Relaxed structures: Cu2HgO4

One point defect at a time was put into Cu2HgO4: Hg-on-Cu antisite; Hg vacancy; H interstitial. The perfect cell has 28 atoms. Its lattice was held, and the atoms relaxed.

Cu2HgO4 (I41/amd), relaxed in r2SCAN:
{"group": "I4_1/amd", "origin": 2, "cell": {"a": 5.452, "c": 11.731}, "sites": [["Cu", "8c", 0, 0, 0], ["Hg", "4b", 0, 0.25, 0.375], ["O", "16h", 0, 0.0283, 0.7649]]}

Cu2HgO4 (I41/amd), relaxed in PBEsol:
{"group": "I4_1/amd", "origin": 2, "cell": {"a": 5.455, "c": 11.647}, "sites": [["Cu", "8d", 0, 0, 0.5], ["Hg", "4a", 0, 0.25, 0.875], ["O", "16h", 0, 0.0281, 0.265]]}

A neutral Hg-on-Cu antisite in Cu2HgO4 (I41/amd), 28-atom cell, spin-polarized, relaxed in r2SCAN:
28
Lattice="2.7258 2.7258 -5.8656 2.7258 2.7258 5.8656 5.4517 -5.4517 0" pbc="T T T"
Cu 5.452 -1.363 -4.399
Cu 5.447 1.23 -4.443
O 4.136 2.452 -4.163
O 6.694 -2.653 -4.129
Hg 2.796 0.045 -2.941
O 5.447 -1.513 -1.676
O 5.452 -3.942 -1.602
O 5.451 1.505 -1.554
Cu 4.089 -2.726 -1.466
Cu 6.814 -2.72 -1.487
Cu 4.089 2.726 -1.466
O 8.179 -1.505 -1.379
Cu 6.815 2.72 -1.446
O 2.721 1.524 -1.262
O 8.183 1.513 -1.257
Hg 5.526 -0.092 0.025
Hg 10.833 -0.045 0.008
O 3.962 -2.796 1.19
O 6.87 -2.449 1.22
O 6.936 2.653 1.197
O 4.042 3 1.23
Cu 8.182 -1.23 1.51
Hg 2.726 1.363 1.466
O 4.034 -0.276 1.713
O 6.941 0.07 1.743
Hg 5.377 -2.634 2.908
O 2.731 1.202 4.195
O 5.451 1.216 4.535

A neutral Hg-on-Cu antisite in Cu2HgO4 (I41/amd), 28-atom cell, spin-polarized, relaxed in PBEsol:
28
Lattice="2.7276 2.7276 -5.8237 2.7276 2.7276 5.8237 5.4553 -5.4553 0" pbc="T T T"
Cu 5.455 -1.364 -4.368
Cu 5.451 1.232 -4.425
O 4.141 2.46 -4.153
O 6.704 -2.658 -4.099
Hg 2.814 0.049 -2.912
O 5.451 -1.515 -1.676
O 5.455 -3.946 -1.597
Cu 4.091 -2.728 -1.456
Cu 6.818 -2.724 -1.479
O 5.455 1.507 -1.549
Cu 4.091 2.728 -1.456
O 8.183 -1.507 -1.363
Cu 6.82 2.724 -1.433
O 2.723 1.524 -1.246
O 8.188 1.515 -1.236
Hg 5.546 -0.1 0.014
Hg 10.825 -0.049 0
O 3.971 -2.795 1.182
O 6.875 -2.458 1.233
O 6.934 2.658 1.187
O 4.042 2.995 1.242
Cu 8.187 -1.232 1.513
Hg 2.728 1.364 1.456
O 4.035 -0.27 1.679
O 6.939 0.067 1.73
Hg 5.365 -2.627 2.897
O 2.732 1.203 4.157
O 5.456 1.218 4.509

A neutral Hg-on-Cu antisite in Cu2HgO4 (I41/amd), 28-atom cell, spin-polarized, relaxed in r2SCAN+D4:
28
Lattice="2.7187 2.7187 -5.7921 2.7187 2.7187 5.7921 5.4373 -5.4373 0" pbc="T T T"
Cu 5.432 1.227 -4.377
Cu 5.437 -1.359 -4.344
O 6.678 -2.647 -4.064
O 4.12 2.445 -4.082
Hg 2.777 0.031 -2.907
O 5.43 -1.504 -1.669
O 5.439 -3.934 -1.602
Cu 6.795 -2.71 -1.473
O 5.435 1.496 -1.549
Cu 4.078 -2.719 -1.448
Cu 4.078 2.719 -1.448
Cu 6.798 2.71 -1.424
O 2.717 -1.503 -1.294
O 8.158 -1.496 -1.347
O 2.711 1.518 -1.24
O 8.163 1.504 -1.227
Hg 5.499 -0.085 0.027
Hg 10.817 -0.031 0.011
O 3.953 -2.787 1.162
O 6.847 -2.442 1.176
O 6.915 2.647 1.168
O 4.036 2.992 1.186
Hg 2.719 1.359 1.448
Cu 8.161 -1.227 1.481
O 4.028 -0.277 1.72
O 6.921 0.068 1.734
Hg 5.376 -2.634 2.869
O 2.726 1.201 4.136

A neutral Hg vacancy in Cu2HgO4 (I41/amd), 28-atom cell, spin-polarized, relaxed in r2SCAN:
{"group": "C222", "cell": {"a": 7.71, "b": 11.731, "c": 7.71}, "sites": [["Cu", "8l", 0.1246, 0.1277, 0.3735], ["Cu", "8l", 0.1264, 0.3726, 0.125], ["Hg", "2c", 0, 0.5, 0.5], ["Hg", "4k", 0.25, 0.25, 0.7584], ["O", "8l", 0.1091, 0.3901, 0.8889], ["O", "8l", 0.111, 0.1123, 0.6085], ["O", "8l", 0.1389, 0.3603, 0.3616], ["O", "8l", 0.1427, 0.1498, 0.1419]]}

A neutral Hg vacancy in Cu2HgO4 (I41/amd), 28-atom cell, spin-polarized, relaxed in PBEsol:
{"group": "C222", "cell": {"a": 7.715, "b": 11.647, "c": 7.715}, "sites": [["Cu", "8l", 0.125, 0.1277, 0.3741], ["Cu", "8l", 0.126, 0.3718, 0.1255], ["Hg", "2c", 0, 0.5, 0.5], ["Hg", "4k", 0.25, 0.25, 0.758], ["O", "8l", 0.1094, 0.3898, 0.8893], ["O", "8l", 0.1109, 0.1121, 0.6091], ["O", "8l", 0.1385, 0.3598, 0.3624], ["O", "8l", 0.1432, 0.1483, 0.1433]]}

A neutral Hg vacancy in Cu2HgO4 (I41/amd), 28-atom cell, spin-polarized, relaxed in r2SCAN+D4:
{"group": "C222", "cell": {"a": 7.69, "b": 11.584, "c": 7.69}, "sites": [["Cu", "8l", 0.1241, 0.1266, 0.3729], ["Cu", "8l", 0.127, 0.3734, 0.1245], ["Hg", "2c", 0, 0.5, 0.5], ["Hg", "4k", 0.25, 0.25, 0.7579], ["O", "8l", 0.1091, 0.3917, 0.8882], ["O", "8l", 0.1118, 0.1104, 0.6085], ["O", "8l", 0.1393, 0.3594, 0.3612], ["O", "8l", 0.1415, 0.1491, 0.1406]]}

A neutral H interstitial in Cu2HgO4 (I41/amd), 28-atom cell, relaxed in r2SCAN:
29
Lattice="2.7258 2.7258 -5.8656 2.7258 2.7258 5.8656 5.4517 -5.4517 0" pbc="T T T"
O 6.649 -0.12 -4.619
Cu 5.446 1.274 -4.48
O 4.258 2.635 -4.156
Hg 2.878 0.172 -2.939
Hg 7.988 0.19 -2.923
O 5.408 -1.456 -1.674
O 5.408 1.612 -1.569
Cu 6.759 -2.678 -1.513
Cu 4.011 2.805 -1.395
O 5.397 4.088 -1.381
O 8.087 -1.453 -1.302
O 2.718 -1.439 -1.308
O 2.672 1.563 -1.277
Hg 5.512 0.099 -0.002
Hg 5.456 -4.947 0.253
O 6.942 2.632 1.235
O 6.973 -2.844 1.423
O 3.938 2.639 1.352
Cu 8.167 -1.456 1.493
Cu 2.754 1.259 1.483
Cu 8.139 1.264 1.512
O 3.951 -0.114 1.619
O 6.933 -0.103 1.685
O 9.362 -0.08 1.731
H 2.65 1.983 3.737
O 8.127 -1.201 4.242
Cu 6.778 0.058 4.369
Cu 4.068 0.092 4.453
O 5.407 -1.147 4.583

A neutral H interstitial in Cu2HgO4 (I41/amd), 28-atom cell, relaxed in PBEsol:
29
Lattice="2.7276 2.7276 -5.8237 2.7276 2.7276 5.8237 5.4553 -5.4553 0" pbc="T T T"
O 6.654 -0.11 -4.59
Cu 5.452 1.287 -4.449
O 6.642 -2.794 -4.096
O 4.265 2.651 -4.114
Hg 2.878 0.154 -2.917
Hg 8.001 0.168 -2.901
O 5.408 -1.461 -1.659
O 5.408 1.603 -1.564
Cu 6.76 -2.687 -1.508
Cu 4.016 2.8 -1.385
O 5.396 4.087 -1.353
O 8.091 -1.462 -1.29
O 2.714 -1.447 -1.3
O 2.672 1.558 -1.272
O 8.132 1.575 -1.279
Hg 5.523 0.086 -0.005
Hg 5.467 -4.947 0.26
O 6.948 2.647 1.223
O 3.944 2.655 1.339
O 6.981 -2.835 1.413
Cu 8.175 -1.443 1.48
Cu 2.761 1.271 1.474
Cu 8.145 1.277 1.502
O 3.959 -0.103 1.609
O 6.938 -0.091 1.676
H 2.645 1.966 3.69
O 8.128 -1.21 4.211
Cu 6.779 0.051 4.338
Cu 4.062 0.087 4.416

A neutral H interstitial in Cu2HgO4 (I41/amd), 28-atom cell, relaxed in r2SCAN+D4:
29
Lattice="2.7187 2.7187 -5.7921 2.7187 2.7187 5.7921 5.4373 -5.4373 0" pbc="T T T"
O 6.633 -0.11 -4.573
Cu 5.432 1.28 -4.415
O 6.62 -2.793 -4.068
O 4.245 2.638 -4.082
Hg 2.858 0.161 -2.901
Hg 7.979 0.176 -2.884
O 5.395 -1.454 -1.669
O 5.394 1.601 -1.566
Cu 6.743 -2.675 -1.493
Cu 4.001 2.792 -1.373
O 5.384 4.077 -1.372
O 2.712 -1.436 -1.271
O 8.066 -1.449 -1.259
O 2.664 1.55 -1.239
O 8.114 1.566 -1.248
Hg 5.493 0.087 -0.003
Hg 5.44 -4.946 0.247
O 6.921 2.636 1.206
O 3.932 2.641 1.309
O 6.95 -2.828 1.379
Cu 8.145 -1.444 1.468
Cu 2.747 1.263 1.454
Cu 8.117 1.269 1.492
O 3.944 -0.104 1.623
O 6.911 -0.095 1.679
H 2.644 1.977 3.67
O 8.106 -1.206 4.168
Cu 6.76 0.053 4.312
Cu 4.059 0.087 4.399
